Relaxed structures: Au on Cd2SeTe(110)

The contact is strained to fit the semiconductor's face, in one or more orientations, and the learned potential PET-MAD chose the terminations. DFT then relaxed each cell, with the semiconductor's middle held.

A periodic cell with two interfaces (Au87Cd49Se24Te20), relaxed in r2SCAN:
180
Lattice="-9.0015 0 0 -4.5008 -12.6484 0 -0.1596 -3.7285 39.4568" pbc="T T T"
Te -11.252 -11.068 0
Te -6.751 -11.068 0
Cd -9.002 -6.435 0
Cd -4.501 -6.435 0
Te -6.751 -4.744 0
Te -2.25 -4.744 0
Cd -9.002 -0.111 0
Cd -4.501 -0.111 0
Cd -11.252 -9.375 2.25
Cd -6.751 -9.375 2.25
Se -9.002 -7.905 2.25
Se -4.501 -7.905 2.25
Cd -6.751 -3.051 2.25
Cd -2.25 -3.051 2.25
Se -9.002 -1.581 2.25
Se -4.501 -1.581 2.25
Cd -9.002 -12.76 4.5
Cd -4.501 -12.76 4.5
Te -11.252 -11.068 4.5
Te -6.751 -11.068 4.5
Cd -9.002 -6.435 4.5
Cd -4.501 -6.435 4.5
Te -6.751 -4.744 4.5
Te -2.25 -4.744 4.5
Se -4.514 -8.034 6.579
Se -8.985 -1.711 6.591
Se -9.03 -7.898 6.744
Se -4.503 -1.581 6.739
Cd -11.227 -9.455 6.847
Cd -6.827 -9.41 6.807
Cd -6.691 -3.094 6.796
Cd -2.286 -3.093 6.817
Cd -4.479 -12.753 8.646
Cd -4.463 -6.345 8.568
Cd -9.103 -12.77 8.994
Te -6.782 -11.156 9.017
Cd -8.971 -6.383 8.969
Te -2.248 -4.713 9.126
Te -11.318 -11.014 9.228
Te -6.705 -4.679 9.18
Se -4.629 -8.003 10.657
Se -9.096 -1.729 10.794
Se -8.989 -8.023 11.042
Se -4.475 -1.534 11.225
Cd -6.76 -9.542 11.373
Cd -11.389 -9.099 11.691
Cd -2.363 -3.314 11.659
Cd -6.836 -2.862 11.688
Cd -4.145 -12.049 11.943
Cd -5.556 -5.856 11.877
Cd -8.664 -12.466 13.452
Cd -8.685 -7.325 13.687
Au -4.14 -10.033 13.867
Au -10.163 -4.827 13.863
Au -7.185 -4.824 13.861
Au -4.021 -4.82 13.949
Au -10.157 -10.022 14.047
Au -7.191 -10.038 14.018
Au -2.687 -7.381 14.034
Au -5.777 -12.486 14.143
Au -5.704 -7.533 14.111
Au -8.653 -2.329 14.087
Au -11.527 -12.524 14.154
Au -5.614 -2.384 14.205
Au -2.607 -2.314 14.224
Au -8.645 -5.716 16.224
Au -10.124 -8.231 16.316
Au -5.628 -5.69 16.326
Au -8.664 -10.807 16.384
Au -5.623 -10.736 16.447
Au -7.226 -8.268 16.354
Au -4.144 -8.282 16.37
Au -2.626 -5.699 16.381
Au -7.169 -3.201 16.443
Au -13.156 -13.281 16.464
Au -10.104 -13.291 16.476
Au -7.173 -13.276 16.487
Au -11.66 -10.756 16.471
Au -4.131 -3.205 16.485
Au -1.098 -3.18 16.497
Au -7.145 -6.518 18.637
Au -7.148 -11.569 18.745
Au -11.647 -9.019 18.736
Au -8.654 -9.045 18.725
Au -10.12 -6.517 18.663
Au -4.15 -6.524 18.687
Au -11.657 -14.124 18.787
Au -8.644 -14.128 18.818
Au -5.619 -14.108 18.829
Au -10.143 -11.58 18.772
Au -4.14 -11.572 18.805
Au -5.642 -9.028 18.751
Au -8.62 -4.02 18.757
Au -5.65 -3.997 18.758
Au -2.626 -4.003 18.761
Au -7.138 -9.88 21.048
Au -8.648 -7.307 20.997
Au -5.633 -7.303 21.035
Au -11.646 -12.387 21.131
Au -8.654 -12.388 21.096
Au -5.631 -12.373 21.11
Au -10.176 -9.866 21.07
Au -4.112 -9.833 21.125
Au -2.651 -7.295 21.061
Au -7.127 -4.803 21.059
Au -4.122 -4.781 21.058
Au -1.147 -4.798 21.072
Au -5.665 -2.259 21.145
Au -2.619 -2.286 21.13
Au -8.623 -2.279 21.169
Au -7.151 -8.154 23.291
Au -10.143 -8.142 23.314
Au -8.629 -5.576 23.332
Au -7.143 -13.188 23.388
Au -4.157 -13.149 23.449
Au -8.674 -10.641 23.398
Au -5.606 -10.619 23.43
Au -4.142 -8.102 23.422
Au -5.568 -5.545 23.371
Au -10.139 -13.159 23.453
Au -11.649 -10.656 23.536
Au -2.684 -5.523 23.478
Au -7.143 -3.104 23.503
Au -1.115 -3.105 23.503
Au -4.128 -3.048 23.476
Au -7.075 -6.368 25.527
Au -10.091 -6.454 25.575
Au -11.678 -13.968 25.75
Au -7.146 -11.475 25.668
Au -8.659 -13.954 25.794
Au -5.626 -13.973 25.78
Au -5.792 -8.952 25.835
Au -8.639 -8.925 25.774
Au -4.226 -6.619 25.818
Au -10.147 -11.387 25.887
Au -4.15 -11.297 25.891
Au -2.554 -8.878 25.856
Au -5.744 -3.775 25.876
Au -8.711 -3.851 25.965
Cd -2.606 -3.742 26.01
Cd -7.317 -7.564 27.936
Se -4.263 -4.815 27.924
Cd -2.339 -6.921 28.011
Cd -7.037 -13.118 28.076
Se -9.015 -5.345 28.237
Cd -11.428 -13.08 28.325
Se -4.708 -11.7 28.444
Se -9.232 -11.582 28.457
Te -11.393 -14.893 30.447
Te -6.845 -14.762 30.389
Te -2.444 -8.374 30.401
Cd -4.635 -10.137 30.544
Te -6.908 -8.474 30.508
Cd -9.17 -3.899 30.451
Cd -4.568 -3.803 30.464
Cd -9.219 -10.091 30.63
Cd -11.408 -13.153 32.664
Cd -6.888 -13.117 32.673
Se -4.633 -11.653 32.747
Cd -2.425 -6.766 32.713
Cd -6.922 -6.719 32.728
Se -9.183 -5.309 32.735
Se -4.658 -5.294 32.697
Se -9.165 -11.674 32.765
Te -11.412 -14.796 34.957
Te -6.911 -14.796 34.957
Cd -9.161 -10.164 34.957
Cd -4.66 -10.164 34.957
Te -6.911 -8.472 34.957
Te -2.41 -8.472 34.957
Cd -9.161 -3.84 34.957
Cd -4.66 -3.84 34.957
Cd -11.412 -13.103 37.207
Cd -6.911 -13.103 37.207
Se -9.161 -11.633 37.207
Se -4.66 -11.633 37.207
Cd -6.911 -6.779 37.207
Cd -2.41 -6.779 37.207
Se -9.161 -5.309 37.207
Se -4.66 -5.309 37.207

A periodic cell with two interfaces (Au82Cd47Se24Te20), relaxed in r2SCAN:
173
Lattice="9.0015 0 0 0 12.6484 0 -2.8685 2.2615 38.0848" pbc="T T T"
Te 2.25 1.581 0
Te 6.751 1.581 0
Cd 0 6.213 0
Cd 4.501 6.213 0
Te 2.25 7.905 0
Te 6.751 7.905 0
Cd 0 12.537 0
Cd 4.501 12.537 0
Cd 2.25 3.273 2.25
Cd 6.751 3.273 2.25
Se 0 4.743 2.25
Se 4.501 4.743 2.25
Cd 2.25 9.598 2.25
Cd 6.751 9.598 2.25
Se 0 11.068 2.25
Se 4.501 11.068 2.25
Te 2.25 1.581 4.5
Te 6.751 1.581 4.5
Cd 0 6.213 4.5
Cd 4.501 6.213 4.5
Te 2.25 7.905 4.5
Te 6.751 7.905 4.5
Cd 0 12.537 4.5
Cd 4.501 12.537 4.5
Se -0.038 4.729 6.693
Se 4.524 4.727 6.693
Se -0.006 10.984 6.672
Se 4.496 10.984 6.671
Cd 6.745 3.221 6.817
Cd 2.242 3.329 6.753
Cd 2.244 9.533 6.805
Cd 6.745 9.496 6.845
Cd 0.061 12.569 8.782
Cd 4.426 12.567 8.782
Cd -0.056 6.264 8.858
Cd 4.544 6.263 8.855
Te 6.743 1.483 9.033
Te 2.244 1.667 9.029
Te 2.244 7.889 9.096
Te 6.744 8.037 9.287
Se -0.095 4.384 10.833
Se 4.599 4.39 10.837
Se 0.161 11.278 11.101
Se 4.294 11.284 11.102
Cd 2.226 9.553 11.457
Cd 6.762 2.528 11.688
Cd 6.728 10.371 11.707
Cd 2.222 2.298 11.782
Cd -0.618 6.616 12.167
Cd 5.116 6.63 12.15
Au 0.654 12.756 13.173
Au 3.789 12.756 13.168
Au 3.669 4.314 13.334
Au 0.781 4.296 13.363
Au 6.731 12.814 13.398
Au 6.737 4.468 13.639
Au 6.739 8.402 13.581
Au 0.772 8.519 13.594
Au 3.693 8.515 13.587
Au 2.225 2.049 14.553
Au -0.781 2.214 14.575
Au 5.229 2.222 14.552
Au -0.825 10.64 14.725
Au 5.28 10.637 14.711
Au 2.232 10.677 14.709
Au 2.226 6.361 14.808
Au -0.714 6.418 15.024
Au 5.17 6.423 15.006
Au 3.757 12.699 16.034
Au 0.74 4.223 16.144
Au 3.697 4.222 16.108
Au 0.692 12.698 16.061
Au 6.723 12.709 16.232
Au 6.724 4.315 16.369
Au 0.719 8.562 16.408
Au 3.704 8.569 16.393
Au 6.717 8.551 16.433
Au 2.206 2.115 17.441
Au -0.773 2.147 17.51
Au 5.217 2.162 17.47
Au 2.192 10.668 17.643
Au 2.203 6.433 17.677
Au 5.22 10.645 17.688
Au -0.782 10.654 17.703
Au -0.781 6.462 17.824
Au 5.205 6.45 17.801
Au 0.704 4.303 18.938
Au 3.701 4.299 18.897
Au 3.713 12.739 18.899
Au 0.698 12.732 19.008
Au 6.717 4.332 19.089
Au 6.718 12.727 19.085
Au 0.702 8.564 19.244
Au 3.696 8.555 19.186
Au 6.705 8.572 19.27
Au 2.192 2.21 20.262
Au 5.21 2.206 20.31
Au -0.786 2.197 20.379
Au 2.19 6.445 20.531
Au 2.186 10.659 20.539
Au 5.208 6.492 20.628
Au -0.8 10.627 20.613
Au 5.207 10.639 20.593
Au -0.798 6.505 20.659
Au 3.712 4.336 21.701
Au 0.675 4.351 21.749
Au 3.703 12.785 21.673
Au 6.707 4.373 21.835
Au 0.669 12.721 21.882
Au 6.712 12.712 21.927
Au 3.682 8.585 21.971
Au 0.715 8.556 22.105
Au 6.662 8.551 22.158
Au 2.143 2.248 23.039
Au 5.252 2.264 23.14
Au -0.802 2.215 23.258
Au 2.229 6.49 23.435
Au -0.806 6.484 23.538
Au 5.13 6.463 23.531
Au -0.809 10.572 23.54
Au 2.187 10.689 23.474
Au 5.198 10.701 23.556
Au 3.686 12.895 24.402
Au 3.628 4.293 24.544
Au 0.69 4.304 24.58
Au 6.736 4.297 24.632
Au 0.632 12.796 24.671
Au 6.725 12.857 24.703
Au 3.697 8.675 24.797
Au 0.783 8.63 24.968
Au 6.642 8.65 25.006
Au 2.242 2.311 25.865
Cd 5.145 2.483 26.035
Cd -0.778 10.839 26.318
Cd 3.796 6.174 26.516
Cd 3.858 11.058 26.455
Cd -0.748 5.485 26.64
Se 1.364 7.171 27.03
Se 6.199 7.189 27.078
Se 1.637 12.849 27.158
Se 5.994 12.921 27.251
Te 3.92 3.98 28.821
Cd 1.706 2.199 29.004
Te -0.611 3.813 28.978
Te 3.831 10.053 29.116
Te -0.657 10.249 29.085
Cd 6.127 2.172 29.23
Cd 1.512 8.49 29.322
Cd 6.161 8.522 29.372
Cd -0.607 5.444 31.269
Cd 3.891 5.437 31.251
Cd 3.828 11.849 31.291
Cd -0.591 11.944 31.346
Se 1.65 13.397 31.313
Se 1.631 6.906 31.428
Se 6.146 6.901 31.443
Se 6.094 13.301 31.4
Cd 1.632 2.15 33.585
Cd 6.133 2.15 33.585
Te -0.618 3.842 33.585
Te 3.883 3.842 33.585
Cd 1.632 8.475 33.585
Cd 6.133 8.475 33.585
Te -0.618 10.166 33.585
Te 3.883 10.166 33.585
Cd -0.618 5.535 35.835
Cd 3.883 5.535 35.835
Se 1.632 7.005 35.835
Se 6.133 7.005 35.835
Cd -0.618 11.859 35.835
Cd 3.883 11.859 35.835
Se 1.632 13.329 35.835
Se 6.133 13.329 35.835

A periodic cell with two interfaces (Au65Cd39Se18Te19), relaxed in r2SCAN:
141
Lattice="0 6.3242 0 -13.5023 0 0 -1.8303 -2.7247 41.93" pbc="T T T"
Te -11.252 1.581 0
Te -6.751 1.581 0
Te -2.25 1.581 0
Cd -9.002 6.213 0
Cd -4.501 6.213 0
Cd 0 6.213 0
Cd -11.252 3.273 2.25
Cd -6.751 3.273 2.25
Cd -2.25 3.273 2.25
Se -13.502 4.744 2.25
Se -9.002 4.744 2.25
Se -4.501 4.744 2.25
Cd -13.502 -0.111 4.5
Cd -9.002 -0.111 4.5
Cd -4.501 -0.111 4.5
Te -11.252 1.581 4.5
Te -6.751 1.581 4.5
Te -2.25 1.581 4.5
Se -9.002 4.694 6.681
Se -4.5 4.749 6.732
Se -13.524 4.757 6.744
Cd -11.291 3.289 6.752
Cd -6.732 3.265 6.774
Cd -2.254 3.267 6.762
Cd -8.974 -0.159 8.894
Cd -4.493 -0.042 8.939
Te -11.239 1.524 8.938
Cd -13.534 -0.089 9.005
Te -6.782 1.594 9.044
Te -2.252 1.642 9.046
Se -4.598 4.717 11.109
Se -9.119 4.792 11.146
Cd -11.312 3.07 11.243
Se -13.484 4.708 11.205
Cd -6.822 3.112 11.414
Cd -2.317 3.363 11.372
Te -1.944 1.06 13.095
Cd -9.005 0.2 13.295
Au -12.901 1.789 13.349
Cd -12.368 5.245 13.631
Au -6.536 1.496 13.719
Cd -5.168 5.369 13.652
Au -10.406 2.586 13.786
Au -3.961 2.714 13.909
Au -7.898 3.887 13.891
Au -10.048 4.747 15.594
Au -7.332 -0.381 15.734
Au -11.476 0.806 15.738
Au -3.146 4.692 15.729
Au -14.097 -0.445 15.806
Au -1.783 2.126 15.752
Au -12.71 3.42 15.781
Au -4.627 0.779 15.864
Au -8.702 2.092 15.919
Au -5.807 3.472 15.858
Au -9.36 0.19 17.841
Au -10.695 2.767 17.849
Au -7.944 4.054 17.83
Au -12.018 -1.036 17.871
Au -2.593 0.222 17.852
Au -13.387 1.496 17.874
Au -6.649 1.515 17.872
Au -3.913 2.747 17.894
Au -1.264 3.995 17.855
Au -5.287 -1.014 17.957
Au -14.092 -0.41 19.929
Au -11.376 0.866 19.929
Au -8.677 2.134 19.901
Au -1.917 2.133 19.948
Au -12.72 3.397 19.917
Au -10.009 4.653 19.913
Au -7.332 -0.403 19.954
Au -4.618 0.878 19.969
Au -5.959 3.39 19.959
Au -3.247 4.665 19.963
Au -12.061 -1.018 21.973
Au -5.29 -1.037 22.006
Au -9.336 0.218 21.986
Au -2.594 0.262 22.027
Au -13.411 1.514 21.996
Au -6.66 1.503 21.997
Au -10.71 2.771 21.977
Au -8.026 4.02 22.026
Au -1.261 4.025 22.031
Au -3.945 2.778 22.05
Au -4.649 0.843 24.045
Au -11.392 0.864 24.039
Au -8.722 2.09 24.016
Au -12.707 3.451 24.015
Au -7.325 -0.412 24.111
Au -14.086 -0.332 24.052
Au -1.987 2.144 24.14
Au -5.975 3.406 24.064
Au -10.034 4.701 24.118
Au -3.263 4.711 24.128
Au -1.205 4.119 26.017
Au -5.396 -1.031 26.128
Au -10.813 2.745 26.097
Au -8.112 3.834 26.098
Au -11.914 -0.835 26.187
Au -9.273 0.4 26.233
Au -6.615 1.473 26.169
Au -13.403 1.604 26.161
Au -4.049 2.688 26.176
Au -2.474 0.345 26.329
Cd -2.01 2.574 28.162
Cd -6.16 3.364 28.188
Te -3.811 -1.05 28.409
Te -13.259 -1.383 28.507
Te -8.589 -1.011 28.497
Cd -10.81 3.589 28.739
Cd -13.098 0.524 30.594
Se -6.287 2.198 30.638
Cd -4.163 0.598 30.666
Se -1.84 1.968 30.738
Cd -8.458 0.689 30.767
Se -10.82 1.943 30.794
Te -13.063 -1.13 32.907
Te -8.574 -1.137 32.918
Te -4.068 -1.112 32.911
Cd -1.813 3.528 32.929
Cd -10.839 3.489 32.982
Cd -6.304 3.534 32.988
Cd -13.089 0.545 35.172
Cd -8.576 0.541 35.178
Cd -4.06 0.553 35.181
Se -10.827 2.005 35.204
Se -6.324 2.01 35.185
Se -1.824 2.035 35.171
Te -13.082 -1.144 37.43
Te -8.581 -1.144 37.43
Te -4.081 -1.144 37.43
Cd -10.832 3.488 37.43
Cd -6.331 3.488 37.43
Cd -1.83 3.488 37.43
Cd -13.082 0.549 39.68
Cd -8.581 0.549 39.68
Cd -4.081 0.549 39.68
Se -10.832 2.019 39.68
Se -6.331 2.019 39.68
Se -1.83 2.019 39.68

A periodic cell with two interfaces (Au59Cd39Se18Te16), relaxed in r2SCAN:
132
Lattice="0 6.3242 0 -13.5023 0 0 -6.8016 -0.9107 39.1275" pbc="T T T"
Te -11.252 1.581 0
Te -6.751 1.581 0
Te -2.25 1.581 0
Cd -9.002 6.213 0
Cd -4.501 6.213 0
Cd 0 6.213 0
Cd -11.252 3.273 2.25
Cd -6.751 3.273 2.25
Cd -2.25 3.273 2.25
Se -13.502 4.744 2.25
Se -9.002 4.744 2.25
Se -4.501 4.744 2.25
Te -11.252 1.581 4.5
Te -6.751 1.581 4.5
Te -2.25 1.581 4.5
Cd -13.502 6.213 4.5
Cd -9.002 6.213 4.5
Cd -4.501 6.213 4.5
Se -13.477 4.684 6.668
Se -9.017 4.74 6.746
Se -4.502 4.697 6.688
Cd -11.22 3.202 6.829
Cd -6.778 3.262 6.767
Cd -2.248 3.25 6.785
Cd -13.479 -0.058 8.778
Cd -4.383 -0.112 8.867
Cd -9.085 -0.068 8.962
Te -6.724 1.485 8.954
Te -2.215 1.631 9.089
Te -11.276 1.663 9.201
Se -4.387 4.636 11.026
Se -13.581 4.768 10.997
Cd -6.726 3.289 11.085
Se -8.999 4.658 11.124
Cd -2.213 3.087 11.608
Cd -11.278 3.232 11.708
Cd -14.051 0.427 12.659
Cd -4.133 -0.177 13.143
Te -6.266 2.059 13.594
Au -13.508 3.103 13.565
Cd -9.007 5.657 13.556
Au -11.35 1.154 13.66
Au -2.468 1.779 14.096
Au -10.852 3.748 14.607
Au -8.742 1.807 14.743
Au -4.442 3.704 14.804
Au -13.025 5.579 14.931
Au -6.402 5.956 14.95
Au -15.179 4.009 15.716
Au -3.654 -0.167 15.892
Cd -12.929 1.991 16.042
Au -8.294 4.218 15.996
Au -10.481 -0.093 16.072
Au -3.404 2.284 17.1
Au -14.665 0.157 17.176
Au -10.213 2.475 17.243
Au -5.689 4.463 17.215
Au -7.912 0.379 17.261
Au -12.39 4.462 17.4
Au -5.341 0.704 18.335
Au -7.571 2.808 18.437
Au -16.562 4.777 18.383
Au -12.122 0.736 18.499
Au -14.36 2.737 18.458
Au -9.823 4.935 18.56
Au -16.253 0.988 19.619
Au -4.978 3.145 19.614
Au -9.516 1.148 19.723
Au -14.01 5.269 19.746
Au -7.197 5.293 19.686
Au -11.751 3.193 19.829
Au -6.884 1.45 20.896
Au -15.902 3.527 20.895
Au -4.607 5.631 20.925
Au -13.655 1.435 21.029
Au -9.137 3.653 20.986
Au -11.401 5.754 21.034
Au -4.309 1.832 22.106
Au -6.47 3.923 22.143
Au -15.539 -0.3 22.189
Au -8.843 -0.178 22.183
Au -13.274 3.96 22.233
Au -11.054 1.973 22.301
Au -6.213 0.125 23.336
Au -15.307 2.228 23.36
Au -8.456 2.301 23.389
Au -12.874 0.152 23.499
Au -17.396 4.333 23.486
Au -10.702 4.463 23.682
Au -8.096 4.714 24.578
Au -17.294 0.504 24.703
Au -5.846 2.688 24.663
Au -14.771 4.617 24.7
Au -12.613 2.723 24.813
Au -10.432 0.898 24.881
Au -7.709 0.841 25.744
Au -14.524 0.885 25.748
Au -16.778 2.891 25.947
Au -12.339 5.372 26.026
Au -5.615 5.225 26.095
Cd -9.196 3.051 26.532
Cd -16.381 5.577 26.981
Cd -9.78 0.024 27.388
Cd -5.419 1.587 27.359
Cd -13.532 2.757 27.53
Se -6.873 3.83 27.959
Se -11.195 4.037 28.099
Se -15.896 3.492 28.502
Te -13.485 0.777 29.926
Te -18.098 0.647 29.999
Te -9.003 0.683 30.073
Cd -6.799 5.205 30.225
Cd -15.721 5.449 30.347
Cd -11.295 5.433 30.498
Cd -18.056 2.311 32.295
Cd -13.619 2.274 32.293
Cd -9.064 2.368 32.365
Se -15.817 3.81 32.444
Se -11.349 3.741 32.49
Se -6.8 3.77 32.451
Te -18.053 0.67 34.627
Te -13.553 0.67 34.627
Te -9.052 0.67 34.627
Cd -15.803 5.302 34.627
Cd -11.302 5.302 34.627
Cd -6.802 5.302 34.627
Cd -18.053 2.363 36.877
Cd -13.553 2.363 36.877
Cd -9.052 2.363 36.877
Se -15.803 3.833 36.877
Se -11.302 3.833 36.877
Se -6.802 3.833 36.877
